Relaxed surfaces of SiRu5Al7 (I4mm)

Miller indices refer to the conventional cell with roughly a = 3.1 Å, c = 36.2 Å. A slab's termination, or an adsorbate's site, needn't be the most stable one. Unless it was free, the lattice is the bulk crystal's, which may come from another functional.

A (001) slab (7 Al, 5 Ru and 1 Si atoms), relaxed in r2SCAN with the first 7 atoms held:
13
Lattice="3.0624 0 0 0 3.0624 0 0 0 31.3959" pbc="T T F"
Al 1.531 1.531 11.52
Ru 0 0 12.868
Si 1.531 1.531 14.297
Ru 0 0 15.685
Al 1.531 1.531 17.082
Al 0 0 18.684
Ru 1.531 1.531 19.908
Al 0 0 7.253
Ru 1.531 1.531 8.553
Al 0 0 9.933
Al 0 0 21.429
Ru 1.531 1.531 22.958
Al 0 0 24.145

A (001) slab (7 Al, 5 Ru and 1 Si atoms), relaxed in r2SCAN with the first 7 atoms held:
13
Lattice="3.0624 0 0 0 3.0624 0 0 0 31.3883" pbc="T T F"
Ru 1.531 1.531 11.476
Al 0 0 12.712
Al 1.531 1.531 14.307
Ru 0 0 15.697
Al 1.531 1.531 17.023
Al 0 0 18.617
Ru 1.531 1.531 19.965
Al 0 0 7.242
Ru 1.531 1.531 8.428
Al 0 0 9.96
Si 0 0 21.371
Ru 1.531 1.531 22.813
Al 0 0 24.105
